Relaxed point defects in HgCdTe2 (R3m)

Each is one defect in a periodic cell, named by the atoms that it adds and removes. Nearby atoms may have rearranged, and its site needn't be the most stable one. Unless it was free, the lattice is the bulk crystal's, which may come from another functional.

One Cd vacancy (Cd23Hg24Te48, charge -2), relaxed in r2SCAN+rVV10:
95
Lattice="13.844 7.9929 0 13.844 -7.9929 0 -4.6147 5.3286 -15.0384" pbc="T T T"
Te 9.227 -2.671 -12.193
Te 2.33 1.329 -12.223
Te 6.916 1.334 -12.225
Te 11.528 1.328 -12.194
Te 16.142 1.323 -12.192
Te 0.003 5.314 -12.203
Te 4.611 5.304 -12.23
Te 9.217 5.326 -12.203
Te 13.841 5.326 -12.202
Te 18.458 5.326 -12.209
Te 6.914 9.324 -12.197
Te 11.538 9.326 -12.198
Cd 4.627 -0.001 -11.257
Cd 2.315 3.984 -11.257
Cd 6.911 3.987 -11.257
Cd 11.528 3.999 -11.254
Cd 16.155 3.997 -11.256
Cd 4.611 7.968 -11.273
Cd 9.229 7.991 -11.256
Cd 13.859 7.998 -11.273
Cd 9.215 -0.001 -11.236
Cd 13.834 -0.017 -11.248
Cd -2.303 3.998 -11.217
Cd 20.758 3.999 -11.224
Te 11.471 -3.972 -8.402
Te 9.212 -0.072 -8.417
Te 4.653 -0.03 -8.431
Te 13.799 -0.031 -8.418
Te 18.455 0 -8.445
Te 2.285 3.98 -8.434
Te 6.926 3.973 -8.435
Te 11.512 3.979 -8.428
Te 16.161 3.985 -8.431
Te 20.813 4.013 -8.405
Te 9.222 8.022 -8.426
Te 13.844 8.009 -8.444
Hg 16.141 -1.329 -7.505
Hg 4.599 2.643 -7.508
Hg 9.219 2.573 -7.471
Hg 13.846 2.646 -7.505
Hg -0.075 2.701 -7.471
Hg 18.518 2.688 -7.479
Hg 6.929 6.646 -7.505
Hg 11.527 6.658 -7.509
Hg 16.159 6.673 -7.504
Hg 6.896 -1.337 -7.245
Hg 11.537 -1.327 -7.245
Hg 23.062 2.629 -7.245
Te 16.129 -1.346 -4.671
Te 20.769 -1.314 -4.672
Te 4.628 2.641 -4.671
Te 13.826 2.646 -4.67
Te 18.489 2.672 -4.653
Te 16.182 6.649 -4.67
Te 11.531 6.677 -4.674
Te 13.806 -5.311 -4.648
Te 9.226 2.614 -4.647
Te 7.209 -1.508 -4.515
Te 11.26 -1.492 -4.511
Te 23.069 2.984 -4.513
Cd 18.46 -2.671 -3.757
Cd 13.724 -2.576 -3.809
Cd 6.903 1.17 -3.814
Cd 11.557 1.18 -3.807
Cd 2.282 1.344 -3.769
Cd 16.171 1.339 -3.771
Cd 20.903 1.39 -3.809
Cd 25.241 1.389 -3.81
Cd 9.229 5.293 -3.774
Cd 13.849 5.329 -3.761
Cd 18.589 5.404 -3.812
Te 9.231 -2.671 -1.337
Te 6.962 1.297 -0.953
Te 25.377 1.386 -0.953
Te 18.51 5.297 -0.953
Te 13.797 -2.69 -0.949
Te 18.454 -2.666 -0.923
Te 2.317 1.321 -0.929
Te 11.486 1.297 -0.948
Te 16.135 1.326 -0.931
Te 20.767 1.385 -0.95
Te 9.222 5.341 -0.931
Te 13.839 5.327 -0.927
Hg 13.809 -7.965 0.001
Hg 16.111 -3.985 -0.006
Hg 7.126 -3.884 -0.024
Hg 11.344 -3.879 -0.02
Hg 9.226 -0.232 -0.031
Hg 4.653 -0.03 -0.024
Hg 13.804 -0.023 -0.029
Hg 18.489 0.029 -0.019
Hg 23.075 0.05 -0.031
Hg 6.927 3.95 -0.014
Hg 11.526 3.953 -0.011
Hg 16.189 4.017 -0.013
